Relaxed structures from a DFT study of CH2CNHCH2 adsorbed on Ni(111)

They can include metastable forms and reference structures, such as a clean host or a free molecule. Learned potentials proposed many of the starting structures, and made any amorphous part.

A slab (C3H5NNi64, net moment 38.4 μB), relaxed in rev-vdW-DF2 with the first 32 atoms held:
73
Lattice="9.8909 0 0 -4.9455 8.5658 0 0 0 22.5" pbc="T T F"
Ni 0 0 6
Ni 2.473 0 6
Ni 4.946 0 6
Ni 7.418 0 6
Ni -1.236 2.141 6
Ni 1.236 2.141 6
Ni 3.709 2.141 6
Ni 6.182 2.141 6
Ni -2.473 4.283 6
Ni 0 4.283 6
Ni 2.473 4.283 6
Ni 4.946 4.283 6
Ni -3.709 6.424 6
Ni -1.236 6.424 6
Ni 1.236 6.424 6
Ni 3.709 6.424 6
Ni 0 1.428 8.019
Ni 2.473 1.428 8.019
Ni 4.946 1.428 8.019
Ni 7.418 1.428 8.019
Ni -1.236 3.569 8.019
Ni 1.236 3.569 8.019
Ni 3.709 3.569 8.019
Ni 6.182 3.569 8.019
Ni -2.473 5.71 8.019
Ni 0 5.71 8.019
Ni 2.473 5.71 8.019
Ni 4.946 5.71 8.019
Ni -3.709 7.852 8.019
Ni -1.236 7.852 8.019
Ni 1.236 7.852 8.019
Ni 3.709 7.852 8.019
Ni 1.243 0.704 10.025
Ni 3.714 0.702 10.023
Ni 8.658 0.704 10.018
Ni 0.006 2.852 10.022
Ni 2.481 2.854 10.021
Ni 4.95 2.857 10.034
Ni 7.417 2.853 10.036
Ni -1.245 4.988 10.04
Ni 1.236 5.001 10.018
Ni 3.715 5.003 10.042
Ni 6.185 4.997 10.035
Ni -2.482 7.122 10.05
Ni 0.003 7.135 10.03
Ni 2.489 7.128 10.048
Ni 4.951 7.121 10.047
Ni 6.188 0.724 10.051
Ni 0.014 0.021 12
Ni 4.954 0.003 12.032
Ni 7.417 0.001 12.023
Ni -1.197 2.116 12.005
Ni 1.244 2.131 12.028
Ni 3.686 2.103 12.008
Ni 4.882 4.235 12.029
Ni 0.015 4.275 12.018
Ni 2.429 4.259 12.002
Ni -1.212 6.427 12.026
Ni 1.234 6.423 12.027
Ni -2.456 8.561 12.03
Ni 6.207 2.145 12.106
Ni -2.434 4.246 12.072
Ni -3.653 6.441 12.129
Ni 3.678 6.441 12.152
C 5.214 5.831 13.595
C 6.464 3.663 13.733
N 5.292 4.479 13.979
H 7.391 4.147 14.125
C 4.119 6.586 14.116
H 6.342 2.685 14.234
H 4.283 7.641 14.348
H 4.619 4.138 14.677
H 3.398 6.091 14.785

A slab (C3H5NNi64, net moment 38.4 μB), relaxed in rev-vdW-DF2 with the first 32 atoms held:
73
Lattice="9.8909 0 0 -4.9455 8.5658 0 0 0 22.5" pbc="T T F"
Ni 0 0 6
Ni 2.473 0 6
Ni 4.946 0 6
Ni 7.418 0 6
Ni -1.236 2.141 6
Ni 1.236 2.141 6
Ni 3.709 2.141 6
Ni 6.182 2.141 6
Ni -2.473 4.283 6
Ni 0 4.283 6
Ni 2.473 4.283 6
Ni 4.946 4.283 6
Ni -3.709 6.424 6
Ni -1.236 6.424 6
Ni 1.236 6.424 6
Ni 3.709 6.424 6
Ni 0 1.428 8.019
Ni 2.473 1.428 8.019
Ni 4.946 1.428 8.019
Ni 7.418 1.428 8.019
Ni -1.236 3.569 8.019
Ni 1.236 3.569 8.019
Ni 3.709 3.569 8.019
Ni 6.182 3.569 8.019
Ni -2.473 5.71 8.019
Ni 0 5.71 8.019
Ni 2.473 5.71 8.019
Ni 4.946 5.71 8.019
Ni -3.709 7.852 8.019
Ni -1.236 7.852 8.019
Ni 1.236 7.852 8.019
Ni 3.709 7.852 8.019
Ni 1.227 0.702 10.039
Ni 3.717 0.713 10.024
Ni 6.206 0.709 10.048
Ni 0.005 2.848 10.024
Ni 2.482 2.853 10.024
Ni 4.955 2.86 10.029
Ni 7.42 2.856 10.025
Ni -1.233 4.995 10.025
Ni 1.245 4.994 10.023
Ni 3.716 5.009 10.043
Ni 6.184 5.013 10.046
Ni -2.477 7.135 10.031
Ni 0.003 7.141 10.02
Ni 2.484 7.143 10.04
Ni 4.944 7.131 10.049
Ni 8.658 0.701 10.057
Ni 2.517 0.011 12.007
Ni 4.948 0.009 12.017
Ni 3.719 2.144 12.029
Ni -1.231 2.184 12.011
Ni 1.252 2.159 12.018
Ni 6.185 2.152 12.028
Ni -2.468 4.288 12.025
Ni 0.002 4.28 12.027
Ni 2.47 4.258 12.027
Ni 4.951 4.274 12.021
Ni -1.224 6.418 12.015
Ni 1.203 6.397 11.993
Ni 0.036 0.042 12.083
Ni -3.672 6.442 12.138
Ni 3.667 6.356 12.108
Ni 7.397 0.024 12.152
C 3.585 7.519 13.588
C -3.909 7.07 13.968
N 4.862 8.002 13.982
C 2.434 8.149 14.131
H 1.538 7.548 14.314
H -3.035 7.556 14.422
H 5.732 6.127 14.479
H -0.068 0.159 14.715
H 7.5 0.433 14.819

A slab (C3H5NNi64, net moment 38.3 μB), relaxed in rev-vdW-DF2 with the first 32 atoms held:
73
Lattice="9.8909 0 0 -4.9455 8.5658 0 0 0 22.5" pbc="T T F"
Ni 0 0 6
Ni 2.473 0 6
Ni 4.946 0 6
Ni 7.418 0 6
Ni -1.236 2.141 6
Ni 1.236 2.141 6
Ni 3.709 2.141 6
Ni 6.182 2.141 6
Ni -2.473 4.283 6
Ni 0 4.283 6
Ni 2.473 4.283 6
Ni 4.946 4.283 6
Ni -3.709 6.424 6
Ni -1.236 6.424 6
Ni 1.236 6.424 6
Ni 3.709 6.424 6
Ni 0 1.428 8.019
Ni 2.473 1.428 8.019
Ni 4.946 1.428 8.019
Ni 7.418 1.428 8.019
Ni -1.236 3.569 8.019
Ni 1.236 3.569 8.019
Ni 3.709 3.569 8.019
Ni 6.182 3.569 8.019
Ni -2.473 5.71 8.019
Ni 0 5.71 8.019
Ni 2.473 5.71 8.019
Ni 4.946 5.71 8.019
Ni -3.709 7.852 8.019
Ni -1.236 7.852 8.019
Ni 1.236 7.852 8.019
Ni 3.709 7.852 8.019
Ni 1.236 0.713 10.028
Ni 3.715 0.712 10.026
Ni 6.192 0.715 10.034
Ni 0 2.844 10.027
Ni 4.964 2.846 10.048
Ni 2.478 2.856 10.026
Ni -1.243 4.984 10.035
Ni 1.242 4.997 10.016
Ni 3.717 4.999 10.021
Ni -2.471 7.133 10.027
Ni 0.004 7.129 10.022
Ni 4.949 7.138 10.03
Ni 2.479 7.154 10.037
Ni 8.65 0.719 10.059
Ni 7.426 2.851 10.052
Ni 6.2 4.985 10.053
Ni 1.267 2.138 12.028
Ni 3.692 2.139 12.022
Ni 0.051 4.295 11.987
Ni 2.482 4.287 12.025
Ni 4.915 4.3 12.014
Ni -3.713 6.43 12.029
Ni -1.236 6.426 12.016
Ni 1.243 6.417 12.012
Ni 3.709 6.429 12.024
Ni -0.028 8.541 12.002
Ni -4.93 8.557 12.025
Ni -2.473 8.56 12.029
Ni -1.151 2.149 12.108
Ni 6.137 2.129 12.089
Ni 2.449 8.555 12.142
Ni -2.482 4.308 12.152
C 7.798 2.816 13.598
C 7.011 0.51 13.979
N 6.744 1.945 13.987
C -2.071 4.128 14.136
H -1.108 4.617 14.308
H 1.214 8.551 14.433
H 7.956 0.27 14.491
H 6.107 2.286 14.721
H 7.023 4.446 14.825

A slab (C3H5NNi64, net moment 38 μB), relaxed in rev-vdW-DF2 with the first 32 atoms held:
73
Lattice="9.8909 0 0 -4.9455 8.5658 0 0 0 22.5" pbc="T T F"
Ni 0 0 6
Ni 2.473 0 6
Ni 4.946 0 6
Ni 7.418 0 6
Ni -1.236 2.141 6
Ni 1.236 2.141 6
Ni 3.709 2.141 6
Ni 6.182 2.141 6
Ni -2.473 4.283 6
Ni 0 4.283 6
Ni 2.473 4.283 6
Ni 4.946 4.283 6
Ni -3.709 6.424 6
Ni -1.236 6.424 6
Ni 1.236 6.424 6
Ni 3.709 6.424 6
Ni 0 1.428 8.019
Ni 2.473 1.428 8.019
Ni 4.946 1.428 8.019
Ni 7.418 1.428 8.019
Ni -1.236 3.569 8.019
Ni 1.236 3.569 8.019
Ni 3.709 3.569 8.019
Ni 6.182 3.569 8.019
Ni -2.473 5.71 8.019
Ni 0 5.71 8.019
Ni 2.473 5.71 8.019
Ni 4.946 5.71 8.019
Ni -3.709 7.852 8.019
Ni -1.236 7.852 8.019
Ni 1.236 7.852 8.019
Ni 3.709 7.852 8.019
Ni 1.237 0.718 10.022
Ni 3.713 0.716 10.017
Ni 6.202 0.697 10.048
Ni 8.647 0.698 10.05
Ni 4.954 2.842 10.023
Ni 7.427 2.846 10.03
Ni 0.006 2.852 10.031
Ni 2.478 2.874 10.048
Ni -1.225 4.993 10.027
Ni 3.711 4.991 10.031
Ni 6.188 4.992 10.025
Ni -2.469 7.14 10.022
Ni 0.006 7.129 10.02
Ni 2.47 7.131 10.038
Ni 4.941 7.13 10.034
Ni 1.256 5.003 10.076
Ni 0.038 0.016 12.017
Ni 2.466 0.006 12.021
Ni 4.9 0.025 11.99
Ni -1.226 2.13 12.036
Ni 3.715 2.137 12.02
Ni 6.2 2.128 12.029
Ni 1.25 2.151 12.028
Ni 4.99 4.249 12.002
Ni -2.462 4.266 12.03
Ni -0.009 4.258 12.023
Ni -3.682 6.417 12.014
Ni -1.274 6.414 12.018
Ni 3.764 6.403 12.046
Ni 1.145 6.428 12.103
Ni 2.52 4.282 12.189
Ni 2.516 8.552 12.172
C 2.172 7.306 13.567
N 3.222 6.359 13.908
C 2.913 4.933 14.005
C 0.87 7.108 14.07
H 0.184 7.964 14.123
H 3.762 4.415 14.47
H 1.977 4.729 14.547
H 3.948 6.724 14.533
H 0.647 6.314 14.794

A slab (C3H5NNi64, net moment 38 μB), relaxed in rev-vdW-DF2 with the first 32 atoms held:
73
Lattice="9.8909 0 0 -4.9455 8.5658 0 0 0 22.5" pbc="T T F"
Ni 0 0 6
Ni 2.473 0 6
Ni 4.946 0 6
Ni 7.418 0 6
Ni -1.236 2.141 6
Ni 1.236 2.141 6
Ni 3.709 2.141 6
Ni 6.182 2.141 6
Ni -2.473 4.283 6
Ni 0 4.283 6
Ni 2.473 4.283 6
Ni 4.946 4.283 6
Ni -3.709 6.424 6
Ni -1.236 6.424 6
Ni 1.236 6.424 6
Ni 3.709 6.424 6
Ni 0 1.428 8.019
Ni 2.473 1.428 8.019
Ni 4.946 1.428 8.019
Ni 7.418 1.428 8.019
Ni -1.236 3.569 8.019
Ni 1.236 3.569 8.019
Ni 3.709 3.569 8.019
Ni 6.182 3.569 8.019
Ni -2.473 5.71 8.019
Ni 0 5.71 8.019
Ni 2.473 5.71 8.019
Ni 4.946 5.71 8.019
Ni -3.709 7.852 8.019
Ni -1.236 7.852 8.019
Ni 1.236 7.852 8.019
Ni 3.709 7.852 8.019
Ni 3.708 0.713 10.023
Ni 6.196 0.706 10.043
Ni 8.655 0.718 10.035
Ni 0.013 2.841 10.046
Ni 2.474 2.846 10.027
Ni 4.957 2.85 10.024
Ni -1.23 4.989 10.028
Ni 1.242 4.988 10.017
Ni 3.719 4.999 10.027
Ni 6.192 4.991 10.028
Ni -2.474 7.142 10.026
Ni 0.002 7.136 10.025
Ni 2.479 7.135 10.025
Ni 4.951 7.144 10.03
Ni 1.22 0.72 10.079
Ni 7.441 2.845 10.052
Ni 3.733 2.139 12.018
Ni 6.178 2.151 12.019
Ni -2.469 4.283 12.034
Ni -0.005 4.301 12.01
Ni 2.5 4.294 12.006
Ni 4.963 4.28 12.026
Ni -3.698 6.422 12.017
Ni -1.241 6.423 12.029
Ni 1.216 6.401 12.008
Ni 3.715 6.386 12.024
Ni -2.462 8.553 12.019
Ni -0.02 8.558 12.021
Ni -1.218 2.158 12.133
Ni 2.424 8.518 12.06
Ni 4.908 8.546 12.103
Ni 1.318 2.211 12.164
C -0.612 1.171 13.638
C 3.608 8.502 13.791
H 7.429 0.05 13.887
C 1.314 2.549 14.103
H 0.945 3.568 14.307
N 0.353 1.553 14.501
H 3.957 7.735 14.498
H 2.27 2.394 14.621
H 0.556 0.952 15.307
